Relaxed structures: F-43m GaAs(100) on Cmc21 SrBi2Ta2O9(100)

2 cells of GaAs(100) on 1 of SrBi2Ta2O9(100), with [001] along [001]; the film is strained by −2.1% and −2.3% in the plane and +2.0% along its normal. The learned potential PET-MAD placed the film on the substrate, for up to three pairs of terminations. DFT then relaxed up to 6 Å on each side of the interface, with the rest of the substrate held and the rest of the film rigid, and the same atoms of each slab alone.

The interface (16 As, 8 Bi, 16 Ga, 36 O, 4 Sr and 8 Ta atoms), relaxed in r2SCAN+rVV10:
88
Lattice="5.518 0 0 0 5.5331 0 0 0 61.44" pbc="T T F"
O 1.394 0.342 6.869
O 4.155 5.213 6.869
Bi 5.297 0.95 7.978
Bi 2.537 4.596 7.966
O 2.872 0.779 9.279
O 0.115 4.758 9.279
O 4.294 2.709 11.018
O 1.533 2.82 11.024
Ta 2.834 1.353 11.08
Ta 0.074 4.178 11.079
O 1.445 0.042 11.539
O 4.205 5.49 11.54
Sr 0.034 1.392 13.156
O 2.891 1.611 13.156
O 0.132 3.922 13.156
Sr 2.792 4.141 13.156
O 1.41 0.084 14.869
O 4.169 5.449 14.869
Ta 2.833 1.373 15.258
O 4.364 2.648 15.257
O 1.605 2.885 15.257
Ta 0.073 4.16 15.258
O 2.911 1.032 17.106
O 0.152 4.501 17.106
Bi 5.305 1.216 18.101
Bi 2.546 4.317 18.101
O 4.055 2.712 19.312
O 1.296 2.821 19.312
O 1.296 0.055 19.378
O 4.055 5.478 19.378
Bi 2.546 1.55 20.589
Bi 5.305 3.983 20.589
O 0.152 1.734 21.584
O 2.911 3.799 21.584
O 1.605 0.118 23.433
Ta 0.073 1.393 23.432
Ta 2.833 4.14 23.432
O 4.364 5.415 23.433
O 4.169 2.682 23.821
O 1.41 2.851 23.821
O 0.132 1.156 25.534
Sr 2.792 1.375 25.534
Sr 0.034 4.158 25.534
O 2.891 4.378 25.534
O 4.194 2.702 27.212
O 1.414 2.825 27.193
O 1.549 0.055 27.622
Ta 0.109 1.385 27.618
Ta 2.877 4.111 27.636
O 4.341 5.441 27.666
O 2.705 3.71 29.443
O 0.107 1.889 29.467
Bi 0.464 3.894 30.067
O 4.437 4.009 31.683
Bi 3.216 2.174 31.83
O 1.351 3.175 31.911
Ga 0.104 3.982 33.207
As 1.507 0.177 34.039
As 4.068 2.611 34.398
Ga 2.615 4.165 35.605
Ga 0.015 1.154 35.688
As 1.298 2.7 37.065
As 4.066 5.405 37.114
Ga 2.693 1.313 38.51
Ga 5.45 4.039 38.543
As 4.072 2.675 39.964
As 1.313 5.441 39.964
Ga 5.452 1.291 41.406
Ga 2.692 4.058 41.406
As 1.313 2.675 42.847
As 4.072 5.441 42.847
Ga 2.692 1.291 44.288
Ga 5.452 4.058 44.288
As 4.072 2.675 45.729
As 1.313 5.441 45.729
Ga 5.452 1.291 47.171
Ga 2.692 4.058 47.171
As 1.313 2.675 48.612
As 4.072 5.441 48.612
Ga 2.692 1.291 50.053
Ga 5.452 4.058 50.053
As 4.067 2.672 51.483
As 1.315 5.447 51.485
Ga 5.449 1.293 52.96
Ga 2.69 4.057 52.958
As 1.081 2.906 54.488
As 4.296 5.214 54.488
Ga 2.684 1.29 54.594

The strained slab of F-43m GaAs(100) alone (16 As and 16 Ga atoms), relaxed in r2SCAN+rVV10:
32
Lattice="5.518 0 0 0 5.5331 0 0 0 34.56" pbc="T T F"
Ga 5.465 4.061 6.929
As 1.554 0.137 7.087
As 3.857 2.45 7.087
Ga 5.465 1.294 8.625
Ga 2.706 4.06 8.626
As 1.322 2.681 10.086
As 4.091 5.438 10.085
Ga 2.707 1.293 11.517
Ga 5.465 4.059 11.526
As 4.087 2.675 12.96
As 1.328 5.442 12.96
Ga 5.466 1.292 14.401
Ga 2.707 4.059 14.401
As 1.328 2.675 15.842
As 4.087 5.442 15.842
Ga 2.707 1.292 17.284
Ga 5.466 4.059 17.284
As 4.087 2.675 18.725
As 1.328 5.442 18.725
Ga 5.466 1.292 20.166
Ga 2.707 4.059 20.166
As 1.328 2.675 21.608
As 4.087 5.442 21.608
Ga 2.707 1.292 23.049
Ga 5.466 4.059 23.049
As 4.081 2.673 24.478
As 1.329 5.447 24.48
Ga 5.463 1.294 25.955
Ga 2.705 4.058 25.953
As 1.096 2.907 27.484
As 4.311 5.215 27.484
Ga 2.699 1.291 27.589

The strained slab of F-43m GaAs(100) alone (16 As and 16 Ga atoms), relaxed in r2SCAN+rVV10:
32
Lattice="5.518 0 0 0 5.5331 0 0 0 38.4" pbc="T T F"
As 2.185 0.443 7.359
Ga 1.13 1.46 9.164
Ga 3.2 4.918 9.162
As 4.926 0.42 10.542
As 2.163 3.192 10.538
Ga 3.559 1.822 11.997
Ga 0.775 4.561 12.004
As 2.17 0.424 13.431
As 4.926 3.189 13.449
Ga 0.789 1.806 14.877
Ga 3.548 4.573 14.877
As 4.928 0.423 16.318
As 2.169 3.19 16.318
Ga 3.548 1.806 17.759
Ga 0.789 4.573 17.759
As 2.169 0.423 19.201
As 4.928 3.19 19.201
Ga 0.789 1.806 20.642
Ga 3.548 4.573 20.642
As 4.928 0.423 22.083
As 2.169 3.19 22.083
Ga 3.548 1.806 23.524
Ga 0.789 4.573 23.524
As 2.169 0.423 24.966
As 4.928 3.19 24.966
Ga 0.802 1.79 26.405
Ga 3.534 4.588 26.411
As 4.926 0.428 27.871
As 2.165 3.187 27.867
Ga 3.879 2.141 29.241
Ga 0.45 4.236 29.23
As 4.895 3.226 31.039
